Relaxed structures from a DFT study of interstitial H near the interface of SiO2 on Si0.75Ge0.25(110) strained to Si

They can include metastable forms and reference structures, such as a clean host or a free molecule. Learned potentials proposed many of the starting structures, and made any amorphous part.

A periodic cell (Ge24H7O73Si128, charge +1), relaxed in r2SCAN:
232
Lattice="10.8886 0 0 0 11.5491 0 -0.1192 0.8476 31.2664" pbc="T T T"
Si 1.495 4.111 0.527
Si 1.478 0.311 0.612
Si 7.993 6.082 0.614
Si 2.877 2.212 0.741
Si 7.94 2.184 0.652
Si 2.877 6.03 0.687
Si 1.484 7.894 0.663
Si 2.735 9.884 0.693
Si 6.682 4.153 0.825
Si 6.72 8.028 0.786
Si 6.599 0.268 0.891
Si 8.011 9.975 0.909
Si 0.018 0.322 2.517
Si 9.501 2.216 2.467
Si 0.027 4.131 2.45
Si 9.498 6.031 2.463
Ge 0.033 7.944 2.574
Si 9.57 9.927 2.637
Si 4.045 6.06 2.711
Si 3.987 9.914 2.687
Si 5.319 0.269 2.81
Si 4.011 2.196 2.774
Ge 5.401 4.122 2.8
Ge 5.416 8.019 2.768
Si 8.164 2.203 4.475
Si 1.287 4.176 4.489
Si 8.199 6.047 4.49
Si 1.249 0.277 4.556
Si 6.783 0.304 4.624
Si 2.68 6.059 4.604
Si 1.303 7.95 4.621
Ge 2.65 9.904 4.637
Ge 8.18 9.915 4.608
Ge 2.61 2.214 4.653
Si 6.852 4.132 4.654
Si 6.828 7.953 4.661
Si 10.853 0.253 6.516
Ge 9.472 2.179 6.486
Ge -0.018 4.162 6.495
Si 4.084 6.049 6.509
Si 9.492 6.093 6.467
Si 5.458 0.264 6.569
Ge 4.078 2.216 6.595
Si 5.472 4.151 6.557
Si 5.437 7.978 6.565
Si 10.861 7.983 6.555
Si 4.085 9.904 6.565
Si 9.516 9.897 6.584
Ge 8.124 6.067 8.428
Ge 1.348 0.273 8.477
Si 6.792 0.272 8.497
Si 2.702 2.227 8.535
Si 8.127 2.196 8.472
Si 1.336 4.114 8.482
Si 6.775 4.108 8.496
Ge 2.719 6.056 8.478
Si 1.338 8 8.482
Si 6.75 8.011 8.522
Si 2.738 9.879 8.503
Si 8.145 9.904 8.5
Si 9.491 2.192 10.397
Si -0.011 4.091 10.412
Si 4.078 6.089 10.435
Ge 9.544 6.066 10.404
Si 0.018 8.023 10.437
Si 9.515 9.904 10.416
Si -0.034 11.824 10.443
Si 4.013 2.207 10.47
Ge 5.418 4.129 10.463
Si 5.43 7.991 10.477
Si 4.037 9.867 10.472
Ge 5.406 11.82 10.451
Si 8.135 2.196 12.327
Si 2.68 2.191 12.4
Si 1.32 4.105 12.355
Si 6.785 4.098 12.418
Ge 2.678 6.068 12.359
Ge 8.136 6.057 12.39
Si 1.31 8.023 12.412
Si 6.746 7.996 12.435
Si 2.708 9.904 12.422
Ge 8.164 9.902 12.39
Si 1.346 11.809 12.364
Si 6.779 11.838 12.407
Si 4.059 2.175 14.31
Ge 9.521 2.219 14.26
Si 5.428 4.075 14.338
Si 0.009 4.154 14.301
Ge 4.103 6.069 14.338
Si 9.532 6.066 14.314
Si 5.42 11.828 14.329
Si -0.026 7.984 14.361
Si 5.428 8.036 14.395
Si 4.034 9.923 14.393
Si 9.488 9.869 14.379
Ge 0.018 11.784 14.355
Si 1.459 4.101 16.158
Ge 8.081 6.057 16.205
Si 2.78 2.17 16.268
Ge 8.201 2.193 16.279
Si 6.743 4.093 16.276
Si 2.732 6.036 16.273
Si 8.08 9.911 16.266
Si 6.753 11.828 16.264
Si 1.356 11.851 16.344
Ge 1.312 7.975 16.369
Si 6.694 8.021 16.389
Si 2.714 9.925 16.384
Si 0.19 4.196 18.075
Si 9.521 5.943 18.062
Si 4.112 2.184 18.224
Si 9.668 2.327 18.187
Si 5.446 4.11 18.248
Si 4.038 5.99 18.214
Si 9.414 9.971 18.175
Si 5.45 11.8 18.225
Si 10.671 7.978 18.257
Si -0.033 11.813 18.271
Si 5.293 7.947 18.367
Si 4.001 9.972 18.392
H 3.184 2.175 19.396
O 8.629 2.753 19.397
O 8.602 5.509 19.368
O 1.046 4.34 19.494
O 6.441 11.744 19.544
O 6.388 4.11 19.611
O 3.108 5.99 19.573
O 8.528 10.103 19.567
O 0.851 11.583 19.645
O 6.12 7.684 19.793
O 3.115 10.253 19.772
Si 7.968 4.131 19.945
Si 1.914 5.339 20.436
Si 0.277 7.92 20.538
Si 7.431 10.867 20.467
Si 1.766 10.642 20.595
O 1.017 6.549 21.023
O 1.055 9.258 21.044
H 9.839 7.943 21.185
Si 6.12 8.2 21.318
O 6.653 9.729 21.317
O 8.285 4.133 21.506
O 8.102 11.893 21.522
O 2.506 4.504 21.677
O 4.635 8.223 21.985
O 1.963 11.453 21.976
O 6.997 7.23 22.298
O 3.127 2.097 22.607
O 4.967 3.994 22.583
Si 3.373 3.692 22.74
Si 7.717 0.845 23.008
O 6.624 2.025 23.008
Si 8.743 4.612 22.956
O 9.197 6.174 23.034
Si 2.106 0.981 23.169
O 9.988 3.734 23.469
Si 8.103 7.283 23.494
O 0.728 1.693 23.643
Si 6.102 3.426 23.604
Si 4.45 8.342 23.588
O 8.422 8.878 23.691
O 9.053 1.281 23.78
O 7.388 4.382 23.837
O 7.035 11.184 23.806
O 3.207 9.286 23.963
H 0.372 9.617 24.145
Si 10.231 2.3 24.179
O 4.131 6.868 24.202
O 5.814 8.943 24.244
O 2.948 4.061 24.273
Si 7.221 9.724 24.419
O 2.675 11.762 24.485
O 5.359 3.276 25.05
O 7.797 6.846 25.048
O 0.796 9.898 24.959
Si 2.379 10.241 24.974
Si 3.915 3.815 25.556
Si 3.622 6.706 25.734
O 10.149 2.527 25.794
O 2.023 6.978 25.839
O 7.547 9.941 25.998
O 10.276 7.102 26.082
O 9.028 4.854 26.335
O 4.021 5.248 26.312
Si 8.795 6.453 26.264
H 6.608 0.732 26.511
O 3.28 2.707 26.535
O 2.843 10.014 26.517
O 4.39 7.857 26.565
Si 0.792 7.035 26.876
Si 9.471 3.428 26.951
Si 6.706 10.908 26.999
Si 4.042 9.257 27.29
O 5.267 10.284 27.265
O 8.155 2.759 27.643
O 8.147 7.032 27.629
O 1.411 1.321 27.817
O 0.903 5.758 27.846
O 0.929 8.295 27.874
Si 2.68 2.31 27.96
O 10.485 3.592 28.211
O 9.896 12.02 28.44
O 7.45 10.912 28.461
O 2.177 3.635 28.749
Si 0.798 4.487 28.807
O 3.814 8.827 28.842
O 9.635 9.424 28.838
O 3.757 1.498 28.86
O 7.441 4.935 28.95
Si 0.562 12.103 28.93
Si 7.483 3.336 28.999
Si 7.445 6.537 28.986
Si 8.935 10.85 28.976
O 5.951 2.848 29.086
O 5.929 7.113 29.076
Si 0.346 9.155 29.076
O 1.101 10.59 29.098
Si 4.767 7.96 29.831
Si 4.819 2.08 29.928
O 8.324 2.857 30.324
O 8.339 6.991 30.276
O 0.492 1.219 30.426
O 0.542 4.908 30.352
O 0.485 8.508 30.541
O 3.813 6.959 30.673
O 8.905 11.208 30.672
O 5.532 0.92 30.801
O 5.529 9.007 30.809
H 3.552 10.753 30.812
H 9.484 11.986 30.83
O 4.013 3.068 30.923
H 5.604 5.031 30.962

A periodic cell (Ge24H7O73Si128, net moment 1 μB), relaxed in r2SCAN:
232
Lattice="10.8886 0 0 0 11.5491 0 -0.1192 0.8476 31.2664" pbc="T T T"
Si 1.488 0.315 0.539
Si 1.5 4.067 0.556
Si 7.921 2.151 0.714
Si 2.846 6.004 0.694
Si 7.975 6.086 0.655
Si 1.464 7.884 0.653
Si 2.718 9.871 0.686
Si 2.895 2.184 0.784
Si 6.685 4.136 0.842
Si 6.621 0.189 0.914
Si 6.665 8.001 0.864
Si 7.98 9.873 0.937
Si 0.001 0.275 2.458
Si 9.499 2.18 2.492
Si 0.011 4.099 2.468
Si 9.497 6.007 2.479
Ge 0.025 7.925 2.578
Si 9.546 9.889 2.606
Si 3.977 6.006 2.744
Si 3.958 9.885 2.694
Si 5.313 0.228 2.809
Si 4.019 2.159 2.809
Ge 5.382 4.101 2.81
Ge 5.332 7.952 2.79
Si 1.215 0.247 4.524
Si 8.143 2.167 4.485
Si 1.255 4.135 4.514
Si 8.183 6.027 4.495
Si 6.778 0.255 4.622
Si 2.636 6.014 4.636
Si 1.284 7.92 4.628
Si 6.807 7.935 4.645
Ge 2.622 9.882 4.64
Ge 8.196 9.88 4.598
Ge 2.584 2.179 4.661
Si 6.842 4.108 4.657
Si 10.832 0.219 6.502
Ge 9.445 2.141 6.496
Ge 10.838 4.125 6.511
Si 4.072 6.023 6.515
Si 9.475 6.068 6.471
Si 5.449 0.232 6.564
Ge 4.064 2.182 6.595
Si 5.457 4.121 6.557
Si 5.427 7.953 6.559
Si 10.842 7.959 6.562
Si 4.068 9.877 6.561
Si 9.491 9.867 6.599
Ge 8.105 6.044 8.428
Ge 1.332 0.247 8.464
Si 6.775 0.242 8.499
Si 2.69 2.199 8.536
Si 8.107 2.166 8.479
Si 1.323 4.087 8.484
Si 6.76 4.081 8.497
Ge 2.707 6.031 8.482
Si 1.325 7.975 8.482
Si 6.733 7.988 8.523
Si 2.725 9.854 8.501
Si 8.133 9.877 8.514
Si 9.48 2.168 10.397
Si -0.022 4.068 10.413
Ge 9.532 6.044 10.398
Si 4.065 6.066 10.438
Si 0.007 8 10.437
Si 9.503 9.881 10.424
Si 10.845 11.801 10.437
Si 3.999 2.183 10.471
Ge 5.405 4.105 10.465
Si 5.417 7.97 10.48
Si 4.021 9.845 10.471
Ge 5.392 11.796 10.452
Si 8.126 2.175 12.325
Si 2.67 2.172 12.402
Si 1.31 4.086 12.356
Si 6.775 4.077 12.419
Ge 2.669 6.048 12.361
Ge 8.127 6.037 12.384
Si 1.3 8.002 12.412
Si 6.737 7.978 12.436
Si 2.698 9.884 12.422
Ge 8.156 9.883 12.395
Si 1.336 11.79 12.362
Si 6.768 11.818 12.405
Si 4.051 2.158 14.311
Ge 9.515 2.203 14.254
Si 0.003 4.138 14.302
Si 5.423 4.058 14.343
Si 9.524 6.05 14.306
Ge 4.098 6.052 14.338
Si 5.413 11.812 14.326
Si -0.033 7.965 14.36
Si 5.421 8.02 14.397
Si 4.026 9.906 14.391
Si 9.482 9.852 14.381
Ge 0.012 11.768 14.355
Si 1.456 4.087 16.159
Ge 8.075 6.045 16.195
Si 2.776 2.156 16.272
Ge 8.198 2.18 16.272
Si 6.738 4.08 16.284
Si 2.731 6.021 16.273
Si 8.078 9.897 16.265
Si 1.35 11.837 16.347
Si 6.752 11.815 16.257
Ge 1.309 7.959 16.365
Si 6.689 8.009 16.392
Si 2.708 9.911 16.382
Si 9.52 5.938 18.045
Si 0.186 4.187 18.072
Si 4.113 2.171 18.226
Si 9.665 2.316 18.177
Si 4.034 5.981 18.216
Si 9.415 9.957 18.17
Si 5.449 11.787 18.212
Si 5.445 4.101 18.262
Si 10.674 7.967 18.254
Si -0.034 11.803 18.277
Si 5.289 7.937 18.374
Si 3.998 9.965 18.387
O 8.582 5.511 19.338
H 3.188 2.153 19.401
O 8.611 2.747 19.373
O 1.036 4.336 19.496
O 6.436 11.722 19.532
O 6.384 4.105 19.631
O 3.094 5.99 19.57
O 8.521 10.074 19.557
O 0.85 11.582 19.653
O 6.103 7.674 19.808
O 3.125 10.27 19.768
Si 7.973 4.13 19.931
Si 1.904 5.337 20.435
Si 0.281 7.926 20.538
Si 7.433 10.852 20.455
Si 1.778 10.648 20.601
O 1.005 6.545 21.025
O 1.081 9.253 21.027
H 9.843 7.966 21.18
Si 6.105 8.199 21.332
O 6.657 9.721 21.317
O 8.358 4.141 21.476
O 8.118 11.897 21.481
O 2.502 4.504 21.673
O 4.614 8.241 21.986
O 1.99 11.464 21.973
O 6.97 7.224 22.32
O 4.98 4.011 22.538
O 3.145 2.106 22.6
Si 3.389 3.7 22.727
Si 8.786 4.638 22.929
Si 7.735 0.866 22.962
O 6.649 2.055 22.95
O 9.21 6.209 23.015
Si 2.124 0.99 23.172
Si 6.133 3.458 23.549
O 10.024 3.766 23.467
Si 8.095 7.288 23.504
O 0.75 1.713 23.638
Si 4.423 8.37 23.59
O 9.07 1.315 23.724
O 8.402 8.883 23.684
O 7.042 11.207 23.749
O 7.414 4.418 23.779
O 3.174 9.301 23.976
Si 10.247 2.317 24.163
O 4.099 6.897 24.204
O 5.791 8.985 24.223
O 2.988 4.081 24.261
Si 7.207 9.756 24.39
O 2.717 11.8 24.494
H 0.406 9.245 24.808
O 0.807 10.107 24.933
O 5.42 3.337 25.006
Si 2.413 10.29 25.009
O 7.817 6.844 25.06
Si 3.977 3.851 25.532
O 10.132 2.529 25.773
Si 3.634 6.742 25.753
O 2.039 7.038 25.918
O 7.526 9.989 25.958
O 10.3 7.076 26.081
O 4.041 5.277 26.301
Si 8.805 6.446 26.285
H 6.36 12.249 26.32
O 9.025 4.845 26.352
O 3.416 2.719 26.511
O 2.949 10.038 26.527
O 4.453 7.872 26.552
Si 0.788 7.054 26.944
Si 9.489 3.417 26.96
Si 6.688 10.971 26.953
Si 4.104 9.242 27.337
O 5.366 10.212 27.436
O 1.577 1.292 27.693
O 8.188 2.76 27.692
O 8.171 7.035 27.652
Si 2.787 2.321 27.923
O 0.922 5.798 27.927
O 0.811 8.36 27.876
O 10.549 3.584 28.173
O 10.076 12.105 28.197
O 7.559 11.228 28.288
O 2.244 3.65 28.68
O 3.848 1.524 28.847
Si 0.85 4.463 28.813
Si 0.685 12.144 28.827
O 3.796 8.74 28.852
O 9.597 9.615 28.909
Si 9.011 11.117 28.91
O 7.541 4.945 29.003
Si 7.473 6.55 29.024
Si 7.529 3.349 29.052
O 5.933 7.066 29.095
Si 0.285 9.242 29.102
O 1.148 10.616 29.1
O 5.993 2.901 29.159
Si 4.766 7.906 29.863
Si 4.857 2.093 29.966
O 0.733 1.362 30.265
O 8.336 7.033 30.318
O 8.366 2.835 30.377
O 0.572 4.818 30.366
H 8.927 1.101 30.476
O 0.454 8.53 30.534
O 8.993 11.67 30.463
O 3.811 6.899 30.701
O 5.552 0.911 30.814
O 5.512 8.955 30.84
H 3.57 10.716 30.833
O 4.017 3.061 30.948
H 5.614 5.008 30.975

A periodic cell (Ge24H7O73Si128, net moment 1 μB), relaxed in r2SCAN:
232
Lattice="10.8886 0 0 0 11.5491 0 -0.1192 0.8476 31.2664" pbc="T T T"
Si 1.523 0.34 0.588
Si 7.929 2.161 0.617
Si 1.465 4.088 0.56
Si 7.962 6.083 0.614
Si 1.49 7.898 0.614
Si 7.868 9.923 0.625
Si 2.843 6.003 0.664
Si 2.739 9.888 0.689
Si 6.565 0.265 0.831
Si 2.899 2.232 0.77
Si 6.692 4.136 0.83
Si 6.622 7.981 0.792
H 8.69 9.833 1.895
Si 9.48 2.212 2.447
Si 0.067 0.387 2.482
Si 0 4.127 2.467
Si 9.486 6.038 2.457
Ge 0.097 7.887 2.572
Si 4.028 6.044 2.7
Si 3.985 9.908 2.69
Si 5.34 0.252 2.791
Si 4.045 2.191 2.792
Ge 5.413 4.126 2.806
Ge 5.389 7.999 2.793
Si 10.001 9.949 3.17
Si 1.241 0.259 4.541
Si 8.169 2.194 4.47
Si 1.298 4.15 4.493
Si 8.21 6.047 4.497
Si 6.79 0.296 4.618
Si 2.703 6.018 4.622
Si 1.341 7.913 4.628
Ge 2.65 9.894 4.637
Ge 2.63 2.19 4.669
Si 6.868 4.131 4.657
Si 6.829 7.942 4.665
Ge 8.182 9.906 4.695
Si 10.857 0.24 6.51
Ge 9.479 2.168 6.485
Ge -0.009 4.149 6.496
Si 4.113 6.03 6.518
Si 9.511 6.089 6.47
Si 5.471 0.258 6.566
Ge 4.102 2.218 6.602
Si 5.504 4.142 6.571
Si -0.014 7.98 6.551
Si 5.446 7.972 6.572
Si 4.096 9.9 6.56
Si 9.52 9.887 6.645
Ge 8.139 6.063 8.429
Ge 1.356 0.271 8.47
Si 6.803 0.263 8.498
Si 2.717 2.222 8.535
Si 8.141 2.184 8.475
Si 1.346 4.105 8.482
Si 6.8 4.099 8.506
Ge 2.73 6.047 8.476
Si 1.349 7.992 8.478
Si 6.758 8.003 8.53
Si 2.747 9.874 8.498
Si 8.155 9.893 8.549
Si 9.503 2.183 10.399
Si -0.001 4.084 10.411
Si 4.084 6.082 10.435
Ge 9.558 6.063 10.404
Si 0.032 8.018 10.438
Si 9.528 9.899 10.448
Si -0.019 11.818 10.443
Ge 5.413 11.815 10.448
Si 4.021 2.203 10.472
Ge 5.428 4.123 10.463
Si 5.435 7.984 10.48
Si 4.043 9.862 10.468
Si 8.142 2.191 12.325
Si 2.688 2.188 12.402
Si 1.326 4.1 12.355
Si 6.792 4.093 12.417
Ge 2.685 6.062 12.357
Ge 8.145 6.053 12.387
Si 1.32 8.018 12.414
Si 6.752 7.992 12.437
Si 2.718 9.899 12.42
Ge 8.171 9.899 12.408
Si 1.355 11.805 12.365
Si 6.784 11.834 12.405
Si 4.064 2.172 14.312
Ge 9.526 2.216 14.258
Si 5.434 4.072 14.336
Si 0.014 4.151 14.299
Ge 4.108 6.065 14.335
Si 9.536 6.064 14.313
Si 5.426 11.826 14.326
Si -0.02 7.981 14.361
Si 5.432 8.033 14.395
Si 4.039 9.92 14.392
Si 9.494 9.866 14.391
Ge 0.023 11.782 14.353
Si 1.461 4.099 16.156
Ge 8.082 6.056 16.202
Si 2.782 2.168 16.269
Ge 8.205 2.194 16.277
Si 6.744 4.093 16.274
Si 2.733 6.034 16.266
Si 8.084 9.91 16.272
Si 1.356 11.849 16.343
Si 6.76 11.829 16.259
Ge 1.314 7.973 16.369
Si 6.697 8.02 16.389
Si 2.717 9.925 16.38
Si 0.189 4.196 18.069
Si 9.52 5.944 18.058
Si 4.116 2.182 18.223
Si 9.667 2.327 18.186
Si 5.443 4.112 18.244
Si 4.035 5.994 18.205
Si 9.413 9.968 18.18
Si 5.458 11.801 18.216
Si 10.672 7.975 18.257
Si -0.034 11.812 18.269
Si 5.292 7.948 18.363
Si 4.007 9.978 18.384
H 3.192 2.169 19.398
O 8.63 2.757 19.398
O 8.602 5.511 19.365
O 1.044 4.344 19.488
O 6.448 11.741 19.536
O 6.386 4.113 19.606
O 3.095 6.008 19.557
O 8.527 10.092 19.573
O 0.857 11.585 19.637
O 6.104 7.679 19.795
O 3.131 10.275 19.763
Si 7.966 4.135 19.943
Si 1.91 5.347 20.426
Si 0.281 7.929 20.539
Si 7.429 10.861 20.468
Si 1.778 10.651 20.589
O 1.008 6.549 21.022
O 1.085 9.256 21.016
H 9.847 7.968 21.193
Si 6.097 8.2 21.32
O 6.636 9.727 21.31
O 8.274 4.141 21.504
O 8.101 11.888 21.518
O 2.516 4.513 21.656
O 4.609 8.228 21.979
O 1.977 11.471 21.957
O 6.969 7.224 22.298
O 3.125 2.109 22.59
O 4.972 3.999 22.566
Si 3.377 3.701 22.724
Si 7.716 0.846 23.004
O 6.625 2.028 22.989
Si 8.737 4.618 22.954
O 9.181 6.183 23.023
Si 2.104 0.992 23.159
O 9.988 3.743 23.453
Si 8.083 7.288 23.489
O 0.73 1.711 23.633
Si 6.099 3.425 23.593
Si 4.416 8.347 23.584
O 8.392 8.883 23.672
O 9.051 1.294 23.767
O 7.385 4.381 23.838
O 7.023 11.19 23.796
O 3.163 9.277 23.959
Si 10.23 2.309 24.172
O 2.946 4.079 24.249
O 4.096 6.868 24.186
O 5.782 8.955 24.227
Si 7.196 9.729 24.413
O 2.695 11.785 24.469
H 0.343 9.245 24.797
O 0.769 10.104 24.84
O 5.346 3.269 25.031
O 7.794 6.857 25.045
Si 2.372 10.274 24.963
Si 3.902 3.809 25.538
Si 3.6 6.695 25.724
O 10.135 2.551 25.781
O 1.995 6.939 25.849
O 7.528 9.926 25.984
O 10.272 7.169 26.09
O 9.059 4.893 26.323
O 4.016 5.24 26.296
Si 8.794 6.487 26.269
O 3.248 2.697 26.49
O 4.372 7.847 26.54
O 2.865 10.021 26.492
H 6.558 12.245 26.487
Si 9.451 3.449 26.941
Si 0.781 7.05 26.909
Si 6.712 10.89 27.016
Si 4.037 9.241 27.288
O 5.283 10.235 27.307
O 8.113 2.796 27.597
O 8.127 7.056 27.623
O 1.356 1.337 27.757
O 0.991 8.342 27.841
Si 2.622 2.321 27.915
O 0.811 5.803 27.91
O 10.447 3.6 28.211
O 7.476 10.929 28.442
O 9.866 12.063 28.546
O 2.148 3.677 28.669
O 9.681 9.458 28.695
O 3.704 1.542 28.833
Si 0.757 4.488 28.822
O 3.757 8.778 28.82
O 7.42 4.954 28.916
Si 0.545 12.15 28.94
O 5.911 2.881 29.047
Si 7.449 3.354 28.968
Si 7.416 6.552 28.976
O 5.889 7.103 29.05
Si 0.359 9.208 29.031
O 1.116 10.64 29.099
Si 8.935 10.844 29.072
Si 4.687 7.885 29.811
Si 4.759 2.144 29.894
O 8.29 2.885 30.286
O 8.297 7.011 30.271
O 0.684 1.357 30.366
O 0.522 4.858 30.379
O 0.491 8.532 30.492
O 3.726 6.845 30.601
O 8.844 10.919 30.687
O 5.435 0.98 30.781
H 3.565 10.756 30.816
O 3.971 3.155 30.882
O 5.375 8.899 30.859
H 5.602 5.04 30.978

A periodic cell (Ge24H7O73Si128, charge -1), relaxed in r2SCAN:
232
Lattice="10.8886 0 0 0 11.5491 0 -0.1192 0.8476 31.2664" pbc="T T T"
Si 1.521 4.112 0.544
Si 1.487 0.346 0.608
Si 7.92 2.176 0.631
Si 8.016 6.059 0.584
Si 2.868 6.06 0.656
Si 1.462 7.917 0.66
Si 2.714 9.905 0.696
Si 2.904 2.217 0.763
Si 6.687 4.151 0.831
Si 8.099 9.95 0.788
Si 6.643 0.214 0.854
Si 6.86 8.01 0.983
Si 9.507 2.225 2.44
Si 9.484 6.058 2.441
H 7.911 7.88 2.367
Si 0.011 0.324 2.504
Si 0.027 4.152 2.454
Ge 0.011 7.969 2.568
Si 9.55 9.945 2.594
Si 3.99 6.057 2.711
Si 3.955 9.925 2.692
Si 5.34 0.257 2.774
Si 4.049 2.196 2.782
Ge 5.395 4.147 2.799
Ge 5.324 8.004 2.764
Si 8.153 2.208 4.444
Si 1.232 0.3 4.54
Si 1.279 4.163 4.491
Si 8.194 6.061 4.464
Si 6.784 0.299 4.605
Ge 2.619 2.217 4.645
Si 6.855 4.147 4.648
Si 2.648 6.052 4.608
Si 1.291 7.958 4.604
Si 6.807 7.956 4.6
Ge 2.625 9.925 4.638
Ge 8.177 9.908 4.564
Si 9.475 6.094 6.447
Si 5.452 0.267 6.549
Si 10.833 0.257 6.499
Ge 9.449 2.179 6.468
Si 5.466 4.16 6.543
Ge 10.851 4.158 6.485
Si 4.08 6.062 6.494
Si 5.446 7.986 6.539
Si 10.844 7.987 6.539
Ge 4.078 2.22 6.588
Si 4.079 9.905 6.552
Si 9.492 9.899 6.556
Ge 8.115 6.077 8.414
Ge 1.334 0.276 8.458
Si 6.782 0.273 8.48
Si 2.692 2.23 8.521
Si 8.113 2.2 8.458
Si 1.324 4.117 8.468
Si 6.767 4.116 8.483
Ge 2.709 6.06 8.459
Si 1.326 8.005 8.463
Si 6.734 8.018 8.511
Si 2.73 9.883 8.487
Si 8.138 9.906 8.484
Si 9.48 2.196 10.382
Si -0.019 4.096 10.401
Ge 5.407 4.133 10.449
Si 4.066 6.094 10.419
Ge 9.534 6.072 10.39
Si 0.011 8.027 10.423
Si 9.505 9.908 10.402
Ge 5.395 11.822 10.435
Si 10.847 11.828 10.428
Si 4.001 2.21 10.457
Si 5.422 7.995 10.469
Si 4.024 9.869 10.459
Si 8.125 2.199 12.312
Si 1.31 4.108 12.346
Ge 2.67 6.071 12.346
Si 2.672 2.194 12.39
Si 6.773 4.101 12.405
Ge 8.129 6.06 12.38
Si 1.3 8.026 12.402
Si 6.735 7.998 12.429
Si 2.701 9.906 12.412
Ge 8.155 9.905 12.377
Si 1.336 11.812 12.352
Si 6.767 11.84 12.392
Ge 9.513 2.221 14.245
Si 4.05 2.176 14.301
Si 5.42 4.077 14.328
Si 0.002 4.157 14.294
Ge 4.092 6.071 14.329
Si 9.521 6.068 14.307
Ge 0.01 11.785 14.344
Si 5.414 11.83 14.318
Si -0.035 7.985 14.351
Si 5.422 8.037 14.393
Si 4.025 9.924 14.385
Si 9.477 9.87 14.369
Si 1.448 4.102 16.156
Ge 8.076 6.057 16.204
Si 2.771 2.17 16.261
Ge 8.199 2.195 16.267
Si 6.736 4.093 16.267
Si 2.722 6.037 16.265
Si 8.077 9.911 16.262
Si 6.751 11.83 16.251
Si 1.345 11.851 16.337
Ge 1.299 7.975 16.361
Si 6.687 8.021 16.39
Si 2.705 9.926 16.375
Si 0.187 4.194 18.078
Si 9.514 5.94 18.064
Si 4.107 2.181 18.212
Si 9.662 2.325 18.179
Si 5.438 4.11 18.235
Si 4.027 5.99 18.205
Si 9.407 9.971 18.174
Si 5.448 11.799 18.207
Si 10.664 7.975 18.256
Si -0.035 11.812 18.27
Si 5.282 7.946 18.367
Si 3.998 9.976 18.378
H 3.188 2.169 19.391
O 8.616 2.75 19.386
O 8.597 5.504 19.372
O 1.042 4.336 19.501
O 6.431 11.74 19.532
O 6.377 4.11 19.601
O 3.101 5.985 19.569
O 8.52 10.104 19.565
O 0.853 11.587 19.642
O 6.087 7.676 19.803
O 3.128 10.276 19.762
Si 7.956 4.126 19.942
Si 1.912 5.337 20.44
Si 0.282 7.927 20.537
Si 7.419 10.867 20.463
Si 1.778 10.652 20.593
O 1.012 6.549 21.019
O 1.084 9.255 21.013
H 9.847 7.965 21.188
Si 6.107 8.194 21.331
O 6.636 9.725 21.303
O 8.263 4.115 21.502
O 8.082 11.905 21.509
O 2.51 4.512 21.683
O 4.634 8.214 22.022
O 1.988 11.464 21.963
O 7.005 7.219 22.283
O 3.117 2.107 22.608
O 4.967 3.992 22.587
Si 3.371 3.697 22.755
Si 8.74 4.599 22.948
Si 7.708 0.839 23.008
O 6.615 2.02 23.023
O 9.204 6.159 22.994
Si 2.106 0.979 23.175
O 9.986 3.715 23.445
Si 8.125 7.279 23.472
O 0.723 1.686 23.636
Si 6.098 3.427 23.617
Si 4.468 8.34 23.633
O 8.445 8.873 23.639
O 9.047 1.274 23.77
O 7.389 4.38 23.836
O 7.026 11.16 23.772
O 3.242 9.299 24.012
Si 10.226 2.289 24.18
O 4.136 6.872 24.248
O 2.95 4.07 24.282
O 5.858 8.91 24.251
Si 7.26 9.712 24.407
O 2.699 11.781 24.487
O 0.809 10.075 24.839
O 7.852 6.853 25.03
H 0.376 9.226 24.953
Si 2.405 10.27 25.008
O 5.355 3.292 25.058
Si 3.906 3.814 25.579
O 10.139 2.535 25.783
Si 3.624 6.716 25.786
O 2.021 6.984 25.873
O 7.64 9.939 25.959
O 10.309 7.168 26.113
O 9.1 4.886 26.317
O 4.008 5.244 26.337
Si 8.83 6.481 26.274
H 6.721 0.731 26.431
O 3.276 2.688 26.528
O 2.869 10.019 26.543
O 4.386 7.858 26.621
Si 0.812 7.046 26.946
Si 9.473 3.441 26.953
Si 6.796 10.92 26.963
O 5.326 10.31 27.105
Si 4.106 9.299 27.314
O 8.134 2.8 27.606
O 8.146 7.046 27.612
O 1.381 1.316 27.777
O 0.88 5.757 27.886
O 0.996 8.314 27.914
Si 2.657 2.283 27.955
O 10.483 3.587 28.21
O 7.476 10.921 28.424
O 9.874 12.053 28.5
O 2.181 3.636 28.714
O 9.665 9.457 28.718
Si 0.796 4.464 28.832
O 7.308 4.951 28.828
O 3.733 1.474 28.854
O 3.944 8.966 28.885
O 5.923 2.808 29.04
Si 7.433 3.361 28.964
Si 7.429 6.544 28.971
Si 0.538 12.144 28.951
O 5.955 7.197 29.094
Si 0.337 9.204 29.078
O 1.102 10.633 29.127
Si 8.93 10.859 29.08
Si 4.805 2.055 29.92
Si 4.841 8.06 29.917
O 8.38 6.878 30.244
O 8.288 2.958 30.291
O 0.654 1.361 30.374
O 0.55 4.867 30.374
O 0.452 8.541 30.541
O 3.807 7.033 30.65
O 8.871 11.013 30.674
O 5.524 0.904 30.788
H 3.561 10.761 30.841
O 4.01 3.058 30.906
H 5.591 5.035 30.98
O 5.599 9.009 30.954
